Relaxed surfaces of LaMgPt (P-62m)

Miller indices refer to the conventional cell with roughly a = 7.6 Å, c = 4.2 Å. A slab's termination, or an adsorbate's site, needn't be the most stable one. Unless it was free, the lattice is the bulk crystal's, which may come from another functional.

A (11-20) slab (9 La, 9 Mg and 9 Pt atoms), relaxed in r2SCAN with the first 9 atoms held:
27
Lattice="4.1758 0 0 0 13.2535 0 0 0 25.9748" pbc="T T F"
Mg 2.088 1.549 11.646
Mg 2.088 11.704 11.646
Pt 0 0 12.54
Pt 2.088 4.418 12.54
Pt 2.088 8.836 12.54
La 0 6.627 13.183
La 0 2.757 14.132
La 0 10.497 14.132
Mg 2.088 0 14.329
Mg 2.088 5.059 7.855
Mg 2.088 8.195 7.855
Pt 0 6.627 8.819
Pt 2.088 2.251 9.033
Pt 2.088 11.003 9.033
La 0 0 9.232
La 0 3.847 10.313
La 0 9.406 10.313
Mg 2.088 6.627 10.531
Mg 2.088 5.059 15.461
Mg 2.088 8.195 15.461
Pt 2.088 2.265 16.354
Pt 0 6.627 16.385
Pt 2.088 10.989 16.354
La 0 0 16.96
La 0 3.762 17.805
La 0 9.492 17.805
Mg 2.088 6.627 18.072

A (11-20) slab (18 La, 18 Mg and 18 Pt atoms), relaxed in r2SCAN with the first 24 atoms held:
54
Lattice="4.1758 0 0 0 26.507 0 0 0 27.1179" pbc="T T F"
La 0 3.87 11.449
La 0 9.384 11.449
La 0 17.123 11.449
La 0 22.637 11.449
Mg 2.088 6.627 11.646
Mg 2.088 19.88 11.646
Mg 2.088 1.549 12.789
Mg 2.088 11.704 12.789
Mg 2.088 14.802 12.789
Mg 2.088 24.958 12.789
Pt 0 0 13.683
Pt 2.088 4.418 13.683
Pt 2.088 8.836 13.683
Pt 0 13.253 13.683
Pt 2.088 17.671 13.683
Pt 2.088 22.089 13.683
La 0 6.627 14.326
La 0 19.88 14.326
La 0 2.757 15.275
La 0 10.497 15.275
La 0 16.01 15.275
La 0 23.75 15.275
Mg 2.088 0 15.472
Mg 2.088 13.253 15.472
Mg 2.088 26.5 8.034
Mg 2.088 5.037 8.962
Mg 2.088 8.171 8.976
Mg 2.088 18.338 8.971
Mg 2.088 21.456 8.954
Pt 0 6.595 9.938
Pt 0 19.908 9.937
Pt 2.088 2.138 10.064
Pt 2.088 24.369 10.073
Pt 2.088 10.993 10.179
Pt 2.088 15.506 10.186
La 0 13.251 10.374
La 0 0 10.578
Mg 2.088 5.056 16.609
Mg 2.088 8.2 16.606
Mg 2.088 18.353 16.566
Mg 2.088 21.402 16.572
Pt 0 19.88 17.27
Pt 2.088 2.187 17.495
Pt 0 6.63 17.519
Pt 2.088 11.052 17.498
Pt 2.088 15.675 17.544
Pt 2.088 24.084 17.539
La 0 13.386 18.121
La 0 26.367 18.138
La 0 3.702 18.925
La 0 9.538 18.924
La 0 17.307 18.901
La 0 22.45 18.907
Mg 2.088 6.62 19.206

A (10-10) slab (6 La, 6 Mg and 6 Pt atoms), relaxed in r2SCAN:
18
Lattice="4.1758 0 0 0 7.6519 0 0 0 27.7805" pbc="T T F"
La 0 1.965 7.949
Pt 2.088 0.113 8.699
Mg 2.088 4.867 8.896
Pt 0 3.783 10.439
Mg 2.088 2.085 10.57
La 0 7.037 10.655
Mg 2.088 4.725 12.078
Pt 2.088 7.613 12.852
La 0 2.246 13.317
La 0 6.072 14.463
Pt 2.088 3.787 14.928
Mg 2.088 0.899 15.702
La 0 3.211 17.125
Mg 2.088 5.911 17.211
Pt 0 7.609 17.341
Mg 2.088 1.041 18.884
Pt 2.088 3.939 19.081
La 0 5.791 19.831

A (11-21) slab (12 La, 12 Mg and 12 Pt atoms), relaxed in r2SCAN with the first 18 atoms held:
36
Lattice="8.7172 0 0 -1.3581 8.6107 0 0 0 25.605" pbc="T T F"
Mg 2.215 2.592 10.641
Pt 4.001 4.681 10.733
La 0.039 0.046 11.206
Mg 6.571 5.304 11.484
Mg 4.216 7.317 11.484
La 5.398 2.073 11.906
La 1.206 5.655 11.906
Pt 3.001 0.111 12.143
Pt -0.358 2.981 12.143
Mg 4.216 4.933 13.462
Pt 6.001 7.022 13.554
La 2.039 2.386 14.027
Mg 7.574 1.047 14.305
Mg -0.146 7.645 14.305
La 7.398 4.413 14.727
La 3.207 7.995 14.727
Pt 5.001 2.451 14.964
Pt 1.642 5.322 14.964
Mg 0.137 0.16 7.83
Pt 1.831 2.142 8.199
La 5.408 6.327 8.541
Mg 4.489 2.874 8.58
Mg 2.139 4.882 8.58
La 7.948 3.261 9.125
La 1.983 8.359 9.125
Pt 6.318 0.522 9.354
Pt -0.468 6.322 9.354
Pt 0.648 0.758 16.331
Mg 6.196 7.249 16.363
La 4.064 4.755 16.795
Mg 3.179 1.304 17.167
Mg 0.793 3.343 17.167
La 6.592 1.674 17.486
Pt 7.111 4.759 17.471
La 0.627 6.773 17.486
Pt 3.593 7.765 17.471

A (20-21) slab (12 La, 12 Mg and 12 Pt atoms), relaxed in r2SCAN with the first 15 atoms held:
36
Lattice="7.6519 0 0 3.826 10.6613 0 0 0 25.1604" pbc="T T F"
La 1.592 1.558 11.277
Pt 3.826 9.551 11.281
Mg 6.758 3.944 11.629
La 4.469 6.542 11.713
Pt 7.652 6.542 11.713
Mg 6.758 9.141 11.798
La 5.418 0.866 12.149
Pt 3.826 3.534 12.146
Mg 9.441 8.178 13.011
Pt 7.652 2.161 13.876
La 9.244 4.829 13.873
Mg 6.758 7.215 14.225
La 4.469 9.813 14.309
Pt 7.652 9.813 14.309
Mg 2.932 1.751 14.393
Mg 1.689 1.726 7.942
La 5.413 8.989 8.824
Mg 6.604 0.67 8.96
Pt 4.01 6.279 8.983
La 4.52 3.296 9.155
Mg 6.758 5.779 9.175
Pt 7.556 3.13 9.313
Pt 3.756 0.259 9.525
La 9.261 8.304 9.626
Mg 1.786 4.915 10.25
La 5.404 4.152 14.833
Pt 3.832 6.805 14.879
Mg 5.581 0.767 15.761
Pt 7.747 5.593 16.32
La 9.304 8.103 16.438
Pt 3.606 2.546 16.686
Mg 6.717 10.566 16.839
La 8.289 2.437 16.877
Pt 4.017 10.079 17.045
Mg 2.818 5.031 17.06
La 5.49 7.322 17.258

A (21-30) slab (15 La, 15 Mg and 15 Pt atoms), relaxed in r2SCAN with the first 13 atoms held:
45
Lattice="4.1758 0 0 0 20.245 0 0 0 27.3285" pbc="T T F"
La 0 4.824 11.574
Pt 0 14.461 11.994
Pt 2.088 10.123 12.829
La 0 17.469 13.036
Mg 2.088 2.798 13.328
Pt 2.088 5.784 13.664
Mg 2.088 14.799 13.751
La 0 8.075 13.878
Mg 2.088 20.001 13.914
La 0 12.054 14.078
Pt 0 1.446 14.499
Pt 2.088 17.353 15.334
La 0 4.454 15.541
La 0 3.026 8.186
Pt 2.088 15.744 8.227
Mg 2.088 8.726 8.329
La 0 13.697 8.695
Mg 2.088 0.311 8.809
Mg 2.088 5.751 8.886
Pt 2.088 11.517 8.981
La 0 17.699 9.013
Pt 0 7.313 9.6
Pt 2.088 2.926 10.145
La 0 10.268 10.588
Mg 2.088 15.741 10.837
Pt 2.088 18.735 11.041
Mg 2.088 7.616 11.292
La 0 0.787 11.358
Mg 2.088 12.804 11.382
Mg 2.088 10.052 15.857
Mg 2.088 1.744 16.24
Pt 2.088 12.92 16.235
Mg 2.088 6.943 16.407
La 0 15.335 16.412
La 0 19.095 16.817
Pt 0 8.641 17.041
Pt 2.088 4.319 17.847
La 0 11.809 17.96
Pt 2.088 0.195 18.405
Mg 2.088 8.954 18.675
Pt 0 16.412 18.927
La 0 2.117 18.952
La 0 6.03 18.951
Mg 2.088 14.779 19.151
Mg 2.088 17.97 19.408
